Relaxed structures: P-6m2 NbN(10-10) on I41/amd MoB(001)

9 cells of NbN(10-10) on 8 of MoB(001), with [1-210] along [1-10]; the film is strained by +2.2% and −0.4% in the plane and −0.4% along its normal. The learned potential PET-MAD placed the film on the substrate, for up to three pairs of terminations. DFT then relaxed up to 6 Å on each side of the interface, with the rest of the substrate held and the rest of the film rigid, and the same atoms of each slab alone.

The interface (48 B, 48 Mo, 45 N and 45 Nb atoms), relaxed in r2SCAN+rVV10:
186
Lattice="6.2301 6.2301 0 -6.2301 6.2301 0 0 0 38.4" pbc="T T F"
B -1.557 3.119 7.431
B 1.558 3.119 7.431
B -4.672 6.234 7.431
B -1.557 6.234 7.431
B 1.558 6.234 7.431
B 4.673 6.234 7.431
B -1.557 9.349 7.431
B 1.558 9.349 7.431
Mo 0 1.559 7.76
Mo -3.115 4.674 7.76
Mo 0 4.674 7.76
Mo 3.115 4.674 7.76
Mo -3.115 7.789 7.76
Mo 0 7.789 7.76
Mo 3.115 7.789 7.76
Mo 0 10.904 7.76
Mo -1.558 3.115 9.661
Mo 1.557 3.115 9.661
Mo -4.673 6.23 9.661
Mo -1.558 6.23 9.661
Mo 1.557 6.23 9.661
Mo 4.672 6.23 9.661
Mo -1.558 9.345 9.661
Mo 1.557 9.345 9.661
B -0.002 1.557 10.293
B -3.117 4.672 10.293
B -0.002 4.672 10.293
B 3.113 4.672 10.293
B -3.117 7.787 10.293
B -0.002 7.787 10.293
B 3.113 7.787 10.293
B -0.002 10.902 10.293
B 1.556 1.558 11.364
B -1.559 4.673 11.364
B 1.556 4.673 11.364
B 4.671 4.673 11.364
B -1.559 7.788 11.364
B 1.556 7.788 11.364
B 4.671 7.788 11.364
B 1.556 10.903 11.364
Mo -0.001 0.002 12.064
Mo -3.116 3.117 12.064
Mo -0.001 3.117 12.064
Mo 3.114 3.117 12.064
Mo -3.116 6.232 12.064
Mo -0.001 6.232 12.064
Mo 3.114 6.232 12.064
Mo -0.001 9.347 12.064
Mo 1.555 4.636 13.84
Mo 1.556 7.801 13.82
Mo -1.544 1.567 13.857
Mo 1.557 1.564 13.863
Mo -4.674 4.691 13.864
Mo -1.562 4.668 13.86
Mo -1.573 7.797 13.856
Mo -1.556 10.898 13.859
B -0.021 6.223 14.517
B 3.134 6.223 14.516
B -3.111 3.125 14.551
B 0.006 3.107 14.591
B 3.106 3.107 14.59
B -6.216 6.24 14.582
B -3.129 6.239 14.584
B -0.008 9.355 14.55
B -0.001 7.783 15.533
B 3.114 7.785 15.533
B 0.005 1.562 15.605
B -3.123 4.684 15.593
B -0.006 4.662 15.577
B 3.118 4.663 15.576
B -3.121 7.792 15.603
B 0.006 10.914 15.591
Mo 1.557 6.209 16.15
Mo 1.555 9.359 16.248
Mo -1.559 3.091 16.321
Mo -1.57 6.257 16.292
Mo 4.685 6.259 16.291
Mo -1.56 9.323 16.317
Mo 1.554 3.076 16.353
Mo -4.673 6.274 16.363
Mo -0.04 4.684 18.025
Mo 3.152 4.69 18.022
Mo 0.048 7.777 17.956
Mo 3.065 7.783 17.954
Mo -3.122 4.663 18.078
Mo 0.005 10.896 18.07
Mo -0.118 1.593 18.297
B 1.557 6.146 18.3
Mo -3 7.829 18.287
B 1.554 9.265 18.604
B -1.42 6.205 18.743
B 4.518 6.204 18.75
B -1.769 3.203 18.828
B -1.343 9.44 18.81
B 1.56 3.229 18.852
B -4.676 6.214 18.863
N 1.558 8.211 19.886
N -2.494 3.815 20.116
N 3.742 5.834 20.08
N -0.636 5.858 20.063
N -0.609 10.052 20.117
N 1.571 3.743 20.253
N -4.675 5.933 20.309
N -0.431 1.707 20.36
N -2.674 7.944 20.355
Nb 1.56 5.925 20.741
Nb -0.497 3.801 20.941
Nb 3.622 3.801 20.942
Nb -2.599 5.899 20.948
Nb 5.719 5.894 20.942
Nb -0.537 7.976 20.862
Nb 3.664 7.976 20.857
Nb 1.558 10.079 20.887
Nb 1.563 1.732 21.016
N 0.534 6.939 22.514
N 2.602 9.001 22.549
N -1.543 4.854 22.593
N 2.595 4.874 22.565
N 4.661 6.924 22.611
N -1.546 9.008 22.609
N 0.516 11.073 22.602
N 0.525 2.788 22.657
N -3.629 6.918 22.664
Nb -1.559 2.773 23.448
Nb 0.536 4.87 23.427
Nb -1.545 6.934 23.448
Nb 2.592 6.928 23.403
Nb 0.524 9.002 23.424
Nb 0.515 0.694 23.483
Nb 2.604 2.782 23.477
Nb -3.633 4.846 23.453
Nb 4.672 4.854 23.452
N -0.514 1.739 25.135
N -2.591 3.816 25.135
N 1.563 3.816 25.135
N -4.668 5.893 25.135
N -0.514 5.893 25.135
N 3.639 5.893 25.135
N -2.591 7.969 25.135
N 1.563 7.969 25.135
N -0.514 10.046 25.135
Nb 1.56 1.738 25.982
Nb -0.517 3.815 25.982
Nb 3.636 3.815 25.982
Nb -2.594 5.891 25.982
Nb 1.56 5.891 25.982
Nb 5.713 5.891 25.982
Nb -0.517 7.968 25.982
Nb 3.636 7.968 25.982
Nb 1.56 10.045 25.982
N 0.521 2.777 27.676
N -1.556 4.853 27.676
N 2.597 4.853 27.676
N -3.633 6.93 27.676
N 0.521 6.93 27.676
N 4.674 6.93 27.676
N -1.556 9.007 27.676
N 2.597 9.007 27.676
N 0.521 11.083 27.676
Nb 0.521 0.699 28.534
Nb -1.556 2.776 28.534
Nb 2.598 2.776 28.534
Nb -3.632 4.852 28.534
Nb 0.521 4.852 28.534
Nb 4.674 4.852 28.534
Nb -1.556 6.929 28.534
Nb 2.598 6.929 28.534
Nb 0.521 9.006 28.534
N -0.517 1.738 30.219
N -2.594 3.815 30.219
N 1.56 3.815 30.219
N -4.67 5.892 30.219
N -0.517 5.892 30.219
N 3.636 5.892 30.219
N -2.594 7.968 30.219
N 1.56 7.968 30.219
N -0.517 10.045 30.219
Nb 1.56 1.742 31.038
Nb -0.516 3.818 31.038
Nb 3.637 3.818 31.038
Nb -2.593 5.895 31.038
Nb 1.56 5.895 31.038
Nb 5.714 5.895 31.038
Nb -0.517 7.972 31.038
Nb 3.637 7.972 31.038
Nb 1.56 10.049 31.038

The strained slab of P-6m2 NbN(10-10) alone (45 N and 45 Nb atoms), relaxed in r2SCAN+rVV10:
90
Lattice="6.2301 6.2301 0 -6.2301 6.2301 0 0 0 24" pbc="T T F"
N -0.515 1.749 6.614
N -2.592 3.826 6.614
N 1.562 3.826 6.614
N -4.668 5.902 6.614
N -0.515 5.902 6.614
N 3.638 5.902 6.614
N -2.592 7.979 6.614
N 1.562 7.979 6.614
N -0.515 10.056 6.614
Nb 1.561 1.749 7.199
Nb -0.515 3.826 7.199
Nb 3.638 3.826 7.199
Nb -2.592 5.903 7.199
Nb 1.561 5.903 7.199
Nb 5.715 5.903 7.199
Nb -0.515 7.979 7.199
Nb 3.638 7.979 7.199
Nb 1.561 10.056 7.199
N 0.524 2.787 8.966
N -1.553 4.864 8.966
N 2.6 4.864 8.966
N -3.63 6.941 8.966
N 0.524 6.941 8.966
N 4.677 6.941 8.966
N -1.553 9.017 8.966
N 2.6 9.017 8.966
N 0.524 11.094 8.966
Nb 0.523 0.711 9.803
Nb -1.553 2.787 9.803
Nb 2.6 2.787 9.803
Nb -3.63 4.864 9.803
Nb 0.523 4.864 9.803
Nb 4.677 4.864 9.803
Nb -1.553 6.941 9.803
Nb 2.6 6.941 9.803
Nb 0.524 9.017 9.803
N -0.514 1.749 11.511
N -2.591 3.826 11.511
N 1.563 3.826 11.511
N -4.667 5.903 11.511
N -0.514 5.903 11.511
N 3.64 5.903 11.511
N -2.59 7.979 11.511
N 1.563 7.979 11.511
N -0.514 10.056 11.511
Nb 1.56 1.748 12.358
Nb -0.517 3.825 12.358
Nb 3.637 3.825 12.358
Nb -2.593 5.901 12.358
Nb 1.56 5.901 12.358
Nb 5.713 5.901 12.358
Nb -0.517 7.978 12.358
Nb 3.637 7.978 12.358
Nb 1.56 10.055 12.358
N 0.521 2.787 14.052
N -1.556 4.863 14.052
N 2.598 4.863 14.052
N -3.632 6.94 14.052
N 0.521 6.94 14.052
N 4.674 6.94 14.052
N -1.556 9.017 14.052
N 2.598 9.017 14.052
N 0.521 11.093 14.052
Nb 0.521 0.709 14.91
Nb -1.555 2.786 14.91
Nb 2.598 2.786 14.91
Nb -3.632 4.862 14.91
Nb 0.521 4.862 14.91
Nb 4.675 4.862 14.91
Nb -1.555 6.939 14.91
Nb 2.598 6.939 14.91
Nb 0.521 9.016 14.91
N -0.517 1.748 16.595
N -2.594 3.825 16.595
N 1.56 3.825 16.595
N -4.67 5.902 16.595
N -0.517 5.902 16.595
N 3.637 5.902 16.595
N -2.594 7.978 16.595
N 1.56 7.978 16.595
N -0.517 10.055 16.595
Nb 1.56 1.752 17.413
Nb -0.516 3.829 17.413
Nb 3.637 3.828 17.413
Nb -2.593 5.905 17.413
Nb 1.56 5.905 17.413
Nb 5.714 5.905 17.413
Nb -0.516 7.982 17.413
Nb 3.637 7.982 17.413
Nb 1.56 10.059 17.413
